Relaxed structures: I4/mmm La2BiO2(101) on C2/c CaAl4O7(110)

4 cells of La2BiO2(101) on 3 of CaAl4O7(110), with [11-1] along [1-10]; the film is strained by +3.4% and +0.2% in the plane and −1.8% along its normal. The learned potential PET-MAD placed the film on the substrate, for up to three pairs of terminations. DFT then relaxed up to 6 Å on each side of the interface, with the rest of the substrate held and the rest of the film rigid, and the same atoms of each slab alone.

The interface (72 Al, 12 Bi, 18 Ca, 24 La and 150 O atoms), relaxed in r2SCAN+rVV10:
276
Lattice="-1.8391 7.5744 0 -16.323 0 0 0 0 46.08" pbc="T T F"
O -13.621 5.923 7.08
O -8.18 5.923 7.08
O -2.739 5.923 7.08
Al -12.182 5.222 7.56
Al -6.741 5.222 7.56
Al -1.3 5.222 7.56
O -14.224 1.911 7.706
O -8.783 1.911 7.706
O -3.342 1.911 7.706
O -16.401 6.343 7.839
O -10.96 6.343 7.839
O -5.519 6.343 7.839
Ca -15.939 0.714 8.031
Ca -10.498 0.714 8.031
Ca -5.057 0.714 8.031
Al -14.777 6.052 8.391
Al -9.336 6.052 8.391
Al -3.895 6.052 8.391
O -12.134 3.77 8.471
O -6.693 3.77 8.471
O -1.252 3.77 8.471
Al -13.756 2.975 8.919
Al -8.315 2.975 8.919
Al -2.874 2.975 8.919
O -14.863 4.41 9.177
O -9.422 4.41 9.177
O -3.981 4.41 9.177
O -14.059 7.305 9.355
O -8.618 7.305 9.355
O -3.177 7.305 9.355
Al -16.39 3.699 9.836
Al -10.949 3.699 9.836
Al -5.508 3.699 9.836
O -16.009 2.017 10.063
O -10.568 2.017 10.063
O -5.127 2.017 10.063
O -13.271 2.376 10.52
O -7.83 2.376 10.52
O -2.389 2.376 10.52
Al -12.716 0.711 10.691
Al -7.275 0.711 10.691
Al -1.834 0.711 10.691
O -16.913 4.668 11.151
O -11.472 4.668 11.151
O -6.031 4.668 11.151
O -16.127 7.552 11.234
O -10.686 7.552 11.234
O -5.245 7.552 11.234
Al -15.438 1.298 11.557
Al -9.997 1.298 11.557
Al -4.556 1.298 11.557
O -11.574 0.564 12.065
O -6.133 0.564 12.065
O -0.692 0.564 12.065
Al -16.23 5.973 12.064
Al -10.789 5.973 12.064
Al -5.347 5.973 12.064
Ca -13.2 3.783 12.478
Ca -7.759 3.783 12.478
Ca -2.318 3.783 12.478
O -14.619 5.653 12.657
O -9.178 5.653 12.657
O -3.737 5.653 12.657
O -14.928 2.272 12.88
O -9.487 2.272 12.88
O -4.046 2.272 12.88
Al -13.513 6.856 13.309
Al -8.072 6.856 13.309
Al -2.631 6.856 13.309
O -17.34 6.198 13.413
O -11.899 6.198 13.413
O -6.458 6.198 13.413
O -11.781 3.363 14.309
O -6.34 3.363 14.309
O -0.899 3.363 14.309
Al -15.608 2.705 14.413
Al -10.167 2.705 14.413
Al -4.726 2.705 14.413
O -14.193 7.289 14.842
O -8.752 7.289 14.842
O -3.311 7.289 14.842
O -14.501 3.908 15.065
O -9.06 3.908 15.065
O -3.619 3.908 15.065
Ca -15.921 5.778 15.244
Ca -10.479 5.778 15.244
Ca -5.038 5.778 15.244
O -15.715 1.424 15.659
O -10.274 1.424 15.659
O -4.833 1.424 15.659
Al -12.887 3.602 15.656
Al -7.446 3.602 15.656
Al -2.005 3.602 15.656
Al -11.842 0.691 16.167
Al -6.401 0.691 16.167
Al -0.96 0.691 16.167
O -12.994 2.015 16.478
O -7.553 2.015 16.478
O -2.112 2.015 16.478
O -12.207 4.92 16.551
O -6.766 4.92 16.551
O -1.325 4.92 16.551
Al -14.563 1.302 17.014
Al -9.122 1.302 17.014
Al -3.681 1.302 17.014
O -15.921 7.202 17.219
O -10.479 7.202 17.219
O -5.038 7.202 17.219
O -13.2 7.543 17.69
O -7.759 7.543 17.69
O -2.318 7.543 17.69
Al -12.718 5.869 17.895
Al -7.277 5.869 17.895
Al -1.837 5.869 17.895
O -15.074 2.251 18.359
O -9.633 2.251 18.359
O -4.192 2.251 18.359
O -14.287 5.156 18.431
O -8.846 5.156 18.431
O -3.405 5.156 18.431
Al -15.439 6.48 18.742
Al -9.998 6.48 18.742
Al -4.557 6.48 18.742
O -17.007 5.747 19.25
O -11.566 5.747 19.25
O -6.125 5.747 19.25
Al -14.394 3.569 19.253
Al -8.953 3.569 19.253
Al -3.512 3.569 19.253
Ca -11.361 1.393 19.665
Ca -5.92 1.393 19.665
Ca -0.479 1.393 19.665
O -12.78 3.262 19.845
O -7.339 3.262 19.845
O -1.898 3.262 19.845
O -14.928 7.456 20.067
O -9.487 7.456 20.067
O -4.046 7.456 20.067
Al -17.114 4.465 20.496
Al -11.674 4.465 20.496
Al -6.233 4.465 20.496
O -15.501 3.808 20.601
O -10.06 3.808 20.601
O -4.619 3.808 20.601
O -15.383 0.973 21.496
O -9.942 0.973 21.496
O -4.501 0.973 21.496
Al -13.769 0.315 21.6
Al -8.328 0.315 21.6
Al -2.887 0.315 21.6
O -12.353 4.899 22.029
O -6.912 4.899 22.029
O -1.471 4.899 22.029
O -12.662 1.518 22.252
O -7.221 1.518 22.252
O -1.78 1.518 22.252
Ca -14.081 3.388 22.431
Ca -8.64 3.388 22.431
Ca -3.199 3.388 22.431
Al -16.495 1.2 22.822
Al -5.608 1.216 22.847
O -4.828 6.594 22.823
Al -11.044 1.235 22.855
O -15.728 6.642 22.882
O -10.257 6.638 22.924
Al -17.295 5.867 23.358
Al -11.855 5.869 23.37
Al -6.407 5.863 23.36
O -15.849 2.573 23.627
O -10.383 2.571 23.748
O -4.961 2.555 23.725
O -12.966 7.236 23.705
O -7.515 7.227 23.739
O -2.099 7.215 23.697
Al -3.687 6.441 24.179
Al -14.553 6.548 24.232
O -14.035 4.859 24.283
Al -9.104 6.517 24.312
O -3.034 4.831 24.369
O -8.532 4.87 24.538
O -5.775 5.167 24.838
O -16.771 5.14 24.88
O -11.378 5.143 24.907
Al -16.323 3.447 25.008
Al -10.839 3.477 25.15
Al -5.454 3.461 25.109
O -4.143 7.369 25.551
O -15.073 7.526 25.578
O -1.507 2.701 25.664
O -9.542 7.425 25.73
O -12.397 2.815 25.799
O -6.988 2.791 25.77
Al -13.589 4.156 25.825
Al -2.577 4.135 25.918
O -15.069 3.23 26.194
Al -8.104 4.184 26.153
O -4.128 3.315 26.288
Al -1.612 1.08 26.474
O -9.697 3.42 26.492
Al -12.568 1.201 26.642
Ca -6.145 6.694 26.649
Al -7.162 1.226 26.674
Ca -16.926 6.672 26.657
Ca -11.578 6.542 26.817
O -16.346 0.887 27.129
O -13.528 5.354 27.057
O -10.93 0.9 27.184
O -5.506 1.086 27.322
O -1.974 4.943 27.351
O -7.418 5.131 27.419
Al -4.127 2.125 27.571
Al -15.265 2.194 27.579
O -2.741 1.091 27.806
O -13.798 1.302 27.92
O -8.376 1.424 27.926
Al -9.974 2.291 27.892
O -15.714 3.299 28.882
O -4.049 2.99 29.061
La -14.154 5.463 29.241
O -11.878 5.796 29.183
La -1.876 3.85 29.449
O -6.824 0.034 29.685
La -9.077 0.15 29.991
La -5.911 2.043 30.029
La -14.877 2.019 30.748
La -11.174 4.002 30.718
La -7.704 5.94 30.74
La -2.266 0.229 30.784
O -1.016 2.139 30.938
O -13.545 3.948 30.877
O -4.518 0.419 31.06
O -9.983 5.891 31.254
Bi -16.942 6.229 31.762
Bi -12.122 0.216 31.942
Bi -4.172 4.54 32.043
Bi -8.191 2.375 32.373
O -2.448 0.74 32.999
O -15.19 2.607 32.96
O -11.572 4.466 33.048
O -7.89 6.435 33.036
La -1.191 2.69 33.395
La -13.853 4.54 33.37
La -4.811 0.792 33.497
La -10.262 6.448 33.51
La -14.317 1.002 34.63
La -10.696 2.895 34.63
La -7.075 4.789 34.63
La -3.454 6.682 34.63
O -0.342 1.082 34.923
O -13.044 2.976 34.923
O -9.423 4.869 34.923
O -5.802 6.763 34.923
Bi -7.445 1.316 36.141
Bi -3.824 3.209 36.141
Bi -16.526 5.103 36.141
Bi -12.905 6.997 36.141
O -14.582 1.515 36.878
O -10.961 3.409 36.878
O -7.341 5.302 36.878
O -3.72 7.196 36.878
La -0.618 1.605 37.278
La -13.32 3.499 37.278
La -9.699 5.392 37.278
La -6.078 7.286 37.278
La -13.861 0.17 38.653
La -10.24 2.064 38.653
La -6.619 3.958 38.653
La -2.998 5.851 38.653
O -16.148 0.137 38.861
O -12.527 2.03 38.861
O -8.906 3.924 38.861
O -5.285 5.818 38.861
Bi -7.062 0.574 39.033
Bi -3.441 2.468 39.033
Bi -16.143 4.361 39.033
Bi -12.522 6.255 39.033

The strained slab of I4/mmm La2BiO2(101) alone (12 Bi, 24 La and 24 O atoms), relaxed in r2SCAN+rVV10:
60
Lattice="-1.8391 7.5744 0 -16.323 0 0 0 0 23.04" pbc="T T F"
O -3.114 1.865 6.697
O -15.805 3.748 6.684
O -12.179 5.634 6.683
O -8.561 7.543 6.695
La -5.399 1.832 7.132
La -1.775 3.716 7.114
La -14.463 5.597 7.103
La -10.845 7.497 7.109
La -2.263 0.262 8.278
La -14.963 2.153 8.274
La -11.33 4.04 8.275
La -7.712 5.942 8.278
O -4.6 0.328 8.591
O -0.976 2.211 8.577
O -13.673 4.098 8.573
O -10.05 5.994 8.576
Bi -11.764 0.611 9.213
Bi -8.164 2.505 9.218
Bi -4.506 4.423 9.216
Bi -17.213 6.298 9.22
O -2.531 0.796 10.49
O -15.23 2.682 10.485
O -11.612 4.578 10.485
O -7.989 6.467 10.488
La -13.943 4.63 10.946
La -10.324 6.524 10.947
La -4.863 0.844 10.959
La -1.243 2.74 10.951
La -14.341 0.995 12.019
La -10.72 2.888 12.019
La -7.099 4.782 12.019
La -3.478 6.675 12.019
O -0.367 1.075 12.312
O -13.069 2.969 12.312
O -9.448 4.862 12.312
O -5.827 6.756 12.312
Bi -7.469 1.309 13.53
Bi -3.848 3.202 13.53
Bi -16.55 5.096 13.53
Bi -12.929 6.99 13.53
O -14.607 1.508 14.267
O -10.986 3.402 14.267
O -7.365 5.295 14.267
O -3.744 7.189 14.267
La -0.642 1.598 14.667
La -13.344 3.492 14.667
La -9.723 5.385 14.667
La -6.102 7.279 14.667
La -13.885 0.164 16.042
La -10.264 2.057 16.042
La -6.644 3.951 16.042
La -3.023 5.844 16.042
O -16.173 0.13 16.25
O -12.552 2.024 16.25
O -8.931 3.917 16.25
O -5.31 5.811 16.25
Bi -7.086 0.567 16.422
Bi -3.466 2.461 16.422
Bi -16.168 4.354 16.422
Bi -12.546 6.248 16.422

The interface (72 Al, 12 Bi, 18 Ca, 24 La and 150 O atoms), relaxed in r2SCAN+rVV10:
276
Lattice="-1.8391 7.5744 0 -16.323 0 0 0 0 46.08" pbc="T T F"
O -13.621 5.923 6.808
O -8.18 5.923 6.808
O -2.739 5.923 6.808
Al -12.182 5.222 7.288
Al -6.741 5.222 7.288
Al -1.3 5.222 7.288
O -14.224 1.911 7.433
O -8.783 1.911 7.433
O -3.342 1.911 7.433
O -16.401 6.343 7.567
O -10.96 6.343 7.567
O -5.519 6.343 7.567
Ca -15.939 0.714 7.759
Ca -10.498 0.714 7.759
Ca -5.057 0.714 7.759
Al -14.777 6.052 8.119
Al -9.336 6.052 8.119
Al -3.895 6.052 8.119
O -12.134 3.77 8.199
O -6.693 3.77 8.199
O -1.252 3.77 8.199
Al -13.756 2.975 8.647
Al -8.315 2.975 8.647
Al -2.874 2.975 8.647
O -14.863 4.41 8.904
O -9.422 4.41 8.904
O -3.981 4.41 8.904
O -14.059 7.305 9.082
O -8.618 7.305 9.082
O -3.177 7.305 9.082
Al -16.39 3.699 9.563
Al -10.949 3.699 9.563
Al -5.508 3.699 9.563
O -16.009 2.017 9.791
O -10.568 2.017 9.791
O -5.127 2.017 9.791
O -13.271 2.376 10.247
O -7.83 2.376 10.247
O -2.389 2.376 10.247
Al -12.716 0.711 10.418
Al -7.275 0.711 10.418
Al -1.834 0.711 10.418
O -16.913 4.668 10.878
O -11.472 4.668 10.878
O -6.031 4.668 10.878
O -16.127 7.552 10.961
O -10.686 7.552 10.961
O -5.245 7.552 10.961
Al -15.438 1.298 11.285
Al -9.997 1.298 11.285
Al -4.556 1.298 11.285
O -11.574 0.564 11.793
O -6.133 0.564 11.793
O -0.692 0.564 11.793
Al -16.23 5.973 11.792
Al -10.789 5.973 11.792
Al -5.347 5.973 11.792
Ca -13.2 3.783 12.206
Ca -7.759 3.783 12.206
Ca -2.318 3.783 12.206
O -14.619 5.653 12.385
O -9.178 5.653 12.385
O -3.737 5.653 12.385
O -14.928 2.272 12.607
O -9.487 2.272 12.607
O -4.046 2.272 12.607
Al -13.513 6.856 13.037
Al -8.072 6.856 13.037
Al -2.631 6.856 13.037
O -17.34 6.198 13.141
O -11.899 6.198 13.141
O -6.458 6.198 13.141
O -11.781 3.363 14.037
O -6.34 3.363 14.037
O -0.899 3.363 14.037
Al -15.608 2.705 14.141
Al -10.167 2.705 14.141
Al -4.726 2.705 14.141
O -14.193 7.289 14.57
O -8.752 7.289 14.57
O -3.311 7.289 14.57
O -14.501 3.908 14.792
O -9.06 3.908 14.792
O -3.619 3.908 14.792
Ca -15.921 5.778 14.972
Ca -10.479 5.778 14.972
Ca -5.038 5.778 14.972
O -15.715 1.424 15.387
O -10.274 1.424 15.387
O -4.833 1.424 15.387
Al -12.887 3.602 15.384
Al -7.446 3.602 15.384
Al -2.005 3.602 15.384
Al -11.842 0.691 15.895
Al -6.401 0.691 15.895
Al -0.96 0.691 15.895
O -12.994 2.015 16.206
O -7.553 2.015 16.206
O -2.112 2.015 16.206
O -12.207 4.92 16.279
O -6.766 4.92 16.279
O -1.325 4.92 16.279
Al -14.563 1.302 16.742
Al -9.122 1.302 16.742
Al -3.681 1.302 16.742
O -15.921 7.202 16.947
O -10.479 7.202 16.947
O -5.038 7.202 16.947
O -13.2 7.543 17.418
O -7.759 7.543 17.418
O -2.318 7.543 17.418
Al -12.718 5.869 17.623
Al -7.277 5.869 17.623
Al -1.837 5.869 17.623
O -15.074 2.251 18.086
O -9.633 2.251 18.086
O -4.192 2.251 18.086
O -14.287 5.156 18.159
O -8.846 5.156 18.159
O -3.405 5.156 18.159
Al -15.439 6.48 18.47
Al -9.998 6.48 18.47
Al -4.557 6.48 18.47
Al -14.394 3.569 18.981
Al -8.953 3.569 18.981
Al -3.512 3.569 18.981
O -17.007 5.747 18.978
O -11.566 5.747 18.978
O -6.125 5.747 18.978
Ca -11.361 1.393 19.393
Ca -5.92 1.393 19.393
Ca -0.479 1.393 19.393
O -12.78 3.262 19.572
O -7.339 3.262 19.572
O -1.898 3.262 19.572
O -14.928 7.456 19.795
O -9.487 7.456 19.795
O -4.046 7.456 19.795
Al -17.114 4.465 20.224
Al -11.674 4.465 20.224
Al -6.233 4.465 20.224
O -15.501 3.808 20.328
O -10.06 3.808 20.328
O -4.619 3.808 20.328
O -15.383 0.973 21.224
O -9.942 0.973 21.224
O -4.501 0.973 21.224
Al -13.769 0.315 21.328
Al -8.328 0.315 21.328
Al -2.887 0.315 21.328
O -12.353 4.899 21.757
O -6.912 4.899 21.757
O -1.471 4.899 21.757
O -12.662 1.518 21.98
O -7.221 1.518 21.98
O -1.78 1.518 21.98
Ca -14.081 3.388 22.159
Ca -8.64 3.388 22.159
Ca -3.199 3.388 22.159
O -15.721 6.576 22.536
Al -16.484 1.221 22.568
Al -11.056 1.198 22.576
Al -5.608 1.218 22.577
O -4.818 6.602 22.555
O -10.249 6.651 22.647
Al -17.307 5.878 23.094
Al -11.821 5.864 23.084
Al -6.385 5.878 23.052
O -15.753 2.529 23.432
O -12.985 7.177 23.402
O -7.507 7.213 23.429
O -2.116 7.227 23.412
O -10.422 2.541 23.469
O -4.962 2.536 23.496
Al -14.583 6.448 23.9
Al -3.682 6.492 23.925
Al -9.07 6.484 24.001
O -14.079 4.783 24.147
O -8.597 4.796 24.14
O -3.111 4.857 24.103
O -16.768 5.161 24.603
O -11.337 5.159 24.623
O -5.914 5.155 24.558
Al -16.305 3.482 24.75
Al -10.918 3.456 24.847
Al -5.508 3.481 24.836
O -1.566 2.723 25.132
O -15.13 7.426 25.188
O -4.268 7.42 25.268
O -7.002 2.721 25.536
O -12.496 2.826 25.486
O -9.368 7.372 25.457
Al -2.658 4.081 25.611
Al -8.149 4.105 25.704
Al -13.659 4.166 25.742
Al -12.622 1.13 26.139
Al -1.688 1.198 26.069
O -9.681 3.291 26.123
O -4.306 3.527 26.114
O -15.219 3.317 26.18
Ca -6.193 6.788 26.326
Ca -11.529 6.641 26.44
Al -7.112 1.165 26.489
O -10.986 0.889 26.621
O -16.432 0.785 26.669
Ca -16.798 6.467 26.708
O -7.537 5.168 26.906
O -1.98 4.766 27.049
O -13.345 5.305 27.003
O -5.494 1.155 27.267
O -2.717 1.743 27.343
Al -15.276 1.914 27.269
O -13.798 1.061 27.409
Al -9.925 2.037 27.382
Al -4.29 2.452 27.492
O -8.507 1.019 27.567
La -1.645 3.683 29.031
O -4.188 3.164 29.121
O -16.392 5.55 29.075
Bi -7.659 5.356 29.192
Bi -10.612 3.919 29.314
La -14.046 5.494 29.25
O -12.688 7.309 29.524
Bi -1.861 0.162 29.738
Bi -14.557 2.185 29.911
La -10.447 7.197 29.948
O -7.247 1.372 29.973
La -5.073 1.099 30.166
La -4.568 4.686 31.119
La -17.139 6.612 31.068
La -11.703 1.025 31.253
O -2.21 4.597 31.259
La -8.082 2.857 31.425
O -14.817 6.598 31.458
O -9.401 0.897 31.739
O -5.674 2.718 31.735
Bi -7.659 6.31 32.561
Bi -2.24 0.675 32.657
Bi -15.315 2.611 32.755
Bi -11.452 4.505 32.762
O -16.972 6.119 33.449
O -4.229 4.25 33.498
O -11.494 0.403 33.561
O -7.783 2.223 33.685
La -1.924 4.175 33.71
La -14.588 6.014 33.758
La -9.103 0.244 33.967
La -5.437 2.177 33.982
La -15.954 0.12 34.998
La -12.333 2.013 34.998
La -8.712 3.907 34.998
La -5.091 5.801 34.998
O -13.61 0.052 35.452
O -9.989 1.946 35.452
O -6.368 3.84 35.452
O -2.747 5.733 35.452
Bi -2.949 1.866 36.878
Bi -15.65 3.76 36.878
Bi -12.03 5.654 36.878
Bi -8.409 7.547 36.878
O -12.088 1.536 37.374
O -8.467 3.429 37.374
O -4.846 5.323 37.374
O -17.548 7.216 37.374
La -9.742 1.463 37.684
La -6.121 3.357 37.684
La -2.5 5.25 37.684
La -15.202 7.144 37.684
La -16.478 1.097 38.877
La -12.857 2.991 38.877
La -9.236 4.885 38.877
La -5.615 6.778 38.877
O -14.192 1.135 39.3
O -10.571 3.028 39.3
O -6.95 4.922 39.3
O -3.329 6.815 39.3

The strained slab of I4/mmm La2BiO2(101) alone (12 Bi, 24 La and 24 O atoms), relaxed in r2SCAN+rVV10:
60
Lattice="-1.8391 7.5744 0 -16.323 0 0 0 0 23.04" pbc="T T F"
Bi -14.545 1.765 6.721
Bi -10.912 3.664 6.727
Bi -7.352 5.524 6.72
Bi -3.694 7.435 6.72
O -7.288 1.276 6.815
O -3.675 3.161 6.814
O -16.376 5.07 6.806
O -12.764 6.972 6.804
La -1.378 3.199 7.047
La -14.088 5.11 7.03
La -10.471 7.005 7.029
La -4.995 1.291 7.057
La -11.7 0.846 8.414
La -8.07 2.724 8.419
La -4.463 4.624 8.392
La -17.166 6.529 8.396
O -9.331 0.726 8.826
O -5.705 2.617 8.828
O -2.095 4.523 8.815
O -14.789 6.414 8.819
Bi -2.219 0.611 9.61
Bi -14.958 2.492 9.614
Bi -11.332 4.383 9.618
Bi -7.701 6.277 9.613
O -11.426 0.311 10.761
O -7.799 2.2 10.768
O -4.187 4.109 10.756
O -16.89 5.999 10.754
La -9.067 0.211 11.066
La -5.442 2.115 11.066
La -1.83 4.014 11.052
La -14.532 5.897 11.057
La -15.925 0.084 12.107
La -12.304 1.977 12.107
La -8.683 3.871 12.107
La -5.062 5.764 12.107
O -13.581 0.016 12.561
O -9.96 1.91 12.561
O -6.339 3.803 12.561
O -2.718 5.697 12.561
Bi -2.92 1.83 13.987
Bi -15.621 3.724 13.987
Bi -12.001 5.617 13.987
Bi -8.38 7.511 13.987
O -12.059 1.499 14.482
O -8.438 3.393 14.482
O -4.817 5.287 14.482
O -17.519 7.18 14.482
La -9.713 1.427 14.792
La -6.092 3.32 14.792
La -2.471 5.214 14.792
La -15.173 7.107 14.792
La -16.449 1.061 15.986
La -12.828 2.955 15.986
La -9.207 4.848 15.986
La -5.586 6.742 15.986
O -14.163 1.098 16.409
O -10.542 2.992 16.409
O -6.921 4.886 16.409
O -3.3 6.779 16.409
